Relaxed structures from a DFT study of an uncharged 180° domain wall in an SnS-type monolayer of SnSe; at -2% strain along the armchair axis with the other axis held

They can include metastable forms, forms that only their symmetry keeps from distorting, and reference structures, such as a clean host or a free molecule. Many lattices were held, and may come from another functional.

A free-standing sheet (12 Se and 12 Sn atoms), relaxed in r2SCAN+rVV10:
24
Lattice="4.3917 0 0 0 25.0547 0 0 0 17" pbc="T T F"
Sn 2.548 2.088 7.03
Sn 2.548 6.264 7.03
Sn 2.548 10.439 7.03
Sn 2.548 14.615 7.03
Sn 2.548 18.791 7.03
Sn 2.548 22.967 7.03
Se 0.047 0 7.293
Se 0.047 4.176 7.293
Se 0.047 8.352 7.293
Se 0.047 12.527 7.293
Se 0.047 16.703 7.293
Se 0.047 20.879 7.293
Se 2.243 2.088 9.707
Se 2.243 6.264 9.707
Se 2.243 10.439 9.707
Se 2.243 14.615 9.707
Se 2.243 18.791 9.707
Se 2.243 22.967 9.707
Sn 0.352 0 9.97
Sn 0.352 4.176 9.97
Sn 0.352 8.352 9.97
Sn 0.352 12.527 9.97
Sn 0.352 16.703 9.97
Sn 0.352 20.879 9.97

A free-standing sheet (12 Se and 12 Sn atoms), relaxed in r2SCAN+rVV10:
24
Lattice="4.3917 0 0 0 25.0547 0 0 0 17" pbc="T T F"
Sn 2.434 2.089 7.082
Sn 2.535 6.265 7.078
Sn 2.494 10.441 7.081
Sn 2.356 14.616 7.082
Sn 2.256 18.793 7.078
Sn 2.296 22.968 7.081
Se 0.197 0.002 7.244
Se 0.204 4.172 7.245
Se 0.207 8.353 7.247
Se 0.201 12.529 7.244
Se 0.194 16.7 7.245
Se 0.192 20.881 7.247
Se 2.397 2.086 9.756
Se 2.403 6.262 9.753
Se 2.4 10.443 9.755
Se 2.393 14.614 9.756
Se 2.388 18.789 9.753
Se 2.39 22.97 9.755
Sn 0.16 -0.001 9.918
Sn 0.299 4.174 9.919
Sn 0.339 8.35 9.922
Sn 0.238 12.526 9.918
Sn 0.1 16.702 9.919
Sn 0.06 20.877 9.922

A free-standing sheet (20 Se and 20 Sn atoms), relaxed in r2SCAN+rVV10:
40
Lattice="4.3917 0 0 0 41.7578 0 0 0 17" pbc="T T F"
Sn 2.718 10.439 7.041
Sn 2.072 31.318 7.041
Sn 2.524 2.088 7.071
Sn 2.682 6.264 7.052
Sn 2.682 14.615 7.052
Sn 2.524 18.791 7.071
Sn 2.266 22.967 7.071
Sn 2.108 27.143 7.052
Sn 2.108 35.494 7.052
Sn 2.266 39.67 7.071
Se 0.199 0 7.246
Se 0.199 20.879 7.246
Se 0.215 4.162 7.262
Se 0.231 8.347 7.282
Se 0.231 12.532 7.282
Se 0.215 16.717 7.262
Se 0.184 25.041 7.262
Se 0.167 29.226 7.282
Se 0.167 33.411 7.282
Se 0.184 37.596 7.262
Se 2.401 2.076 9.746
Se 2.421 6.253 9.728
Se 2.429 10.439 9.718
Se 2.421 14.626 9.728
Se 2.401 18.803 9.746
Se 2.389 22.955 9.746
Se 2.37 27.132 9.728
Se 2.361 31.318 9.718
Se 2.37 35.505 9.728
Se 2.389 39.682 9.746
Sn 0.199 0 9.921
Sn 0.428 4.175 9.937
Sn 0.428 16.704 9.937
Sn 0.199 20.879 9.921
Sn 4.363 25.054 9.937
Sn 4.363 37.583 9.937
Sn 0.515 8.351 9.959
Sn 0.515 12.528 9.959
Sn 4.276 29.23 9.959
Sn 4.276 33.407 9.959

A free-standing sheet (20 Se and 20 Sn atoms), relaxed in r2SCAN+rVV10:
40
Lattice="4.3917 0 0 0 41.7578 0 0 0 17" pbc="T T F"
Sn 2.548 2.088 7.03
Sn 2.548 6.264 7.03
Sn 2.548 10.439 7.03
Sn 2.548 14.615 7.03
Sn 2.548 18.791 7.03
Sn 2.548 22.967 7.03
Sn 2.548 27.143 7.03
Sn 2.548 31.318 7.03
Sn 2.548 35.494 7.03
Sn 2.548 39.67 7.03
Se 0.047 0 7.293
Se 0.047 4.176 7.293
Se 0.047 8.352 7.293
Se 0.047 12.527 7.293
Se 0.047 16.703 7.293
Se 0.047 20.879 7.293
Se 0.047 25.055 7.293
Se 0.047 29.23 7.293
Se 0.047 33.406 7.293
Se 0.047 37.582 7.293
Se 2.243 2.088 9.707
Se 2.243 6.264 9.707
Se 2.243 10.439 9.707
Se 2.243 14.615 9.707
Se 2.243 18.791 9.707
Se 2.243 22.967 9.707
Se 2.243 27.143 9.707
Se 2.243 31.318 9.707
Se 2.243 35.494 9.707
Se 2.243 39.67 9.707
Sn 0.352 0 9.97
Sn 0.352 4.176 9.97
Sn 0.352 8.352 9.97
Sn 0.352 12.527 9.97
Sn 0.352 16.703 9.97
Sn 0.352 20.879 9.97
Sn 0.352 25.055 9.97
Sn 0.352 29.23 9.97
Sn 0.352 33.406 9.97
Sn 0.352 37.582 9.97

A free-standing sheet (20 Se and 20 Sn atoms), relaxed in r2SCAN+rVV10:
40
Lattice="4.3917 0 0 0 41.7578 0 0 0 17" pbc="T T F"
Sn 2.717 10.439 7.041
Sn 2.7 14.616 7.043
Sn 2.073 31.318 7.041
Sn 2.09 35.495 7.043
Sn 2.466 2.089 7.075
Sn 2.659 6.264 7.059
Sn 2.577 18.793 7.066
Sn 2.324 22.968 7.075
Sn 2.131 27.143 7.059
Sn 2.213 39.672 7.066
Se 0.196 0.007 7.249
Se 0.203 20.886 7.249
Se 0.21 4.161 7.259
Se 0.229 8.344 7.281
Se 0.233 12.529 7.282
Se 0.22 16.716 7.266
Se 0.189 25.04 7.259
Se 0.169 29.223 7.281
Se 0.166 33.408 7.282
Se 0.178 37.595 7.266
Se 2.416 6.251 9.734
Se 2.429 10.438 9.718
Se 2.425 14.623 9.719
Se 2.405 18.805 9.741
Se 2.374 27.129 9.734
Se 2.361 31.317 9.718
Se 2.365 35.501 9.719
Se 2.385 39.684 9.741
Se 2.399 2.081 9.751
Se 2.392 22.96 9.751
Sn 0.128 -0.001 9.925
Sn 0.381 4.173 9.934
Sn 0.463 16.702 9.941
Sn 0.27 20.877 9.925
Sn 0.017 25.052 9.934
Sn 4.327 37.581 9.941
Sn 0.505 8.351 9.957
Sn 0.521 12.528 9.959
Sn 4.286 29.23 9.957
Sn 4.269 33.407 9.959
